Relaxed structures from a DFT study of Ti(HCl)(NH)Cl3 adsorbed on N/Ti-terminated TiN(100)

They can include metastable forms and reference structures, such as a clean host or a free molecule. Learned potentials proposed many of the starting structures, and made any amorphous part.

A slab (Cl4H2N49Ti49), relaxed in rev-vdW-DF2 with the first 48 atoms held:
104
Lattice="10.7848 0 0 -4.148 9.9552 0 0 0 25" pbc="T T F"
N 0.01 0 6
Ti 2.084 0.415 6
N 4.158 0.83 6
Ti 6.232 1.244 6
N 8.306 1.659 6
Ti -0.405 2.074 6
N 1.669 2.489 6
Ti 3.743 2.904 6
N 5.817 3.318 6
Ti 7.891 3.733 6
N -0.82 4.148 6
Ti 1.254 4.563 6
N 3.328 4.978 6
Ti 5.402 5.392 6
N 7.476 5.807 6
Ti -1.234 6.222 6
N 0.84 6.637 6
Ti 2.914 7.052 6
N 4.988 7.466 6
Ti 7.062 7.881 6
N -1.649 8.296 6
Ti 0.425 8.711 6
N 2.499 9.126 6
Ti 4.573 9.54 6
Ti 0.01 0 8.115
N 2.084 0.415 8.115
Ti 4.158 0.83 8.115
N 6.232 1.244 8.115
Ti 8.306 1.659 8.115
N -0.405 2.074 8.115
Ti 1.669 2.489 8.115
N 3.743 2.904 8.115
Ti 5.817 3.318 8.115
N 7.891 3.733 8.115
Ti -0.82 4.148 8.115
N 1.254 4.563 8.115
Ti 3.328 4.978 8.115
N 5.402 5.392 8.115
Ti 7.476 5.807 8.115
N -1.234 6.222 8.115
Ti 0.84 6.637 8.115
N 2.914 7.052 8.115
Ti 4.988 7.466 8.115
N 7.062 7.881 8.115
Ti -1.649 8.296 8.115
N 0.425 8.711 8.115
Ti 2.499 9.126 8.115
N 4.573 9.54 8.115
Ti 2.05 0.445 10.215
N 4.157 0.831 10.241
Ti 6.259 1.252 10.222
Ti 3.705 2.892 10.227
N 5.816 3.317 10.244
Ti 7.926 3.708 10.221
Ti 1.238 4.529 10.216
N 3.326 4.976 10.242
Ti 5.41 5.386 10.209
N 7.477 5.803 10.238
Ti -1.232 6.196 10.216
N 0.841 6.634 10.24
Ti 2.915 7.053 10.216
N 4.987 7.468 10.239
Ti 7.058 7.902 10.217
N -1.649 8.298 10.238
Ti 0.42 8.721 10.209
N 2.503 9.128 10.241
Ti 4.589 9.569 10.223
N 0.008 0.009 10.262
N 8.32 1.661 10.27
N 1.662 2.488 10.264
N -0.817 4.138 10.261
Ti -0.395 2.077 10.418
Ti 4.169 0.818 12.226
Ti 5.808 3.329 12.228
Ti 3.332 4.992 12.23
Ti 7.461 5.812 12.222
Ti 0.853 6.655 12.224
Ti 4.974 7.452 12.227
Ti -1.633 8.285 12.219
Ti 2.497 9.113 12.23
N 2.108 0.388 12.313
N 6.206 1.237 12.341
N 7.871 3.746 12.332
N 1.27 4.6 12.316
N -1.238 6.255 12.33
N 7.066 7.848 12.331
N 4.559 9.515 12.336
Ti 8.238 1.644 12.391
N 3.769 2.91 12.375
Ti -0.836 4.227 12.368
N 5.401 5.392 12.373
N 2.913 7.051 12.379
N 0.425 8.711 12.374
Ti 6.658 9.872 12.362
N -0.397 2.075 12.504
Ti 1.729 2.5 12.491
Ti -0.245 2.118 14.489
N 1.574 2.468 14.469
Cl 8.099 1.615 14.875
Cl -0.865 4.429 14.852
Cl 6.708 9.674 14.863
H 2.301 2.613 15.175
H 0.036 0.805 17.257
Cl -0.085 2.096 17.318

A slab (Cl4H2N49Ti49), relaxed in rev-vdW-DF2 with the first 48 atoms held:
104
Lattice="10.7848 0 0 -4.148 9.9552 0 0 0 25" pbc="T T F"
N 0.01 0 6
Ti 2.084 0.415 6
N 4.158 0.83 6
Ti 6.232 1.244 6
N 8.306 1.659 6
Ti -0.405 2.074 6
N 1.669 2.489 6
Ti 3.743 2.904 6
N 5.817 3.318 6
Ti 7.891 3.733 6
N -0.82 4.148 6
Ti 1.254 4.563 6
N 3.328 4.978 6
Ti 5.402 5.392 6
N 7.476 5.807 6
Ti -1.234 6.222 6
N 0.84 6.637 6
Ti 2.914 7.052 6
N 4.988 7.466 6
Ti 7.062 7.881 6
N -1.649 8.296 6
Ti 0.425 8.711 6
N 2.499 9.126 6
Ti 4.573 9.54 6
Ti 0.01 0 8.115
N 2.084 0.415 8.115
Ti 4.158 0.83 8.115
N 6.232 1.244 8.115
Ti 8.306 1.659 8.115
N -0.405 2.074 8.115
Ti 1.669 2.489 8.115
N 3.743 2.904 8.115
Ti 5.817 3.318 8.115
N 7.891 3.733 8.115
Ti -0.82 4.148 8.115
N 1.254 4.563 8.115
Ti 3.328 4.978 8.115
N 5.402 5.392 8.115
Ti 7.476 5.807 8.115
N -1.234 6.222 8.115
Ti 0.84 6.637 8.115
N 2.914 7.052 8.115
Ti 4.988 7.466 8.115
N 7.062 7.881 8.115
Ti -1.649 8.296 8.115
N 0.425 8.711 8.115
Ti 2.499 9.126 8.115
N 4.573 9.54 8.115
N 0.01 0.003 10.24
Ti 2.084 0.446 10.218
N 4.157 0.833 10.239
Ti 6.221 1.243 10.208
N 8.309 1.659 10.241
Ti -0.383 2.107 10.216
Ti 3.708 2.92 10.225
N 5.819 3.319 10.24
Ti 7.93 3.746 10.226
Ti 5.386 5.39 10.217
N 7.481 5.806 10.24
Ti -1.202 6.196 10.216
Ti 2.897 7.032 10.226
N 4.985 7.465 10.236
Ti 7.065 7.871 10.21
N -1.649 8.295 10.24
Ti 0.429 8.693 10.219
N 2.499 9.123 10.238
Ti 4.571 9.537 10.216
N 1.667 2.5 10.261
N -0.813 4.149 10.259
N 3.314 4.976 10.267
N 0.842 6.627 10.261
Ti 1.237 4.555 10.402
Ti 4.168 0.829 12.226
Ti 8.304 1.643 12.227
Ti 5.831 3.305 12.22
Ti 7.469 5.819 12.225
Ti 4.994 7.481 12.226
Ti -1.662 8.306 12.221
Ti 2.508 9.137 12.227
Ti 6.639 9.942 12.225
N 2.089 0.387 12.327
N -0.421 2.037 12.314
Ti 3.387 4.993 12.321
N 5.421 5.396 12.34
N -1.256 6.25 12.322
N 2.931 7.073 12.341
N 0.421 8.736 12.335
N 6.234 1.244 12.372
Ti 1.68 2.44 12.368
N 3.767 2.902 12.351
N 7.858 3.724 12.36
Ti -0.878 4.136 12.436
Ti 0.829 6.689 12.352
N 7.063 7.882 12.373
N 4.574 9.541 12.378
N 1.247 4.561 12.588
N -0.884 4.122 14.457
Ti 0.866 4.419 14.727
Cl 1.758 2.199 14.822
Cl 0.897 6.914 14.865
Cl 3.788 5.412 15.033
H -1.639 3.963 15.13
H 2.757 6.291 15.149
Cl 0.953 4.477 17.009
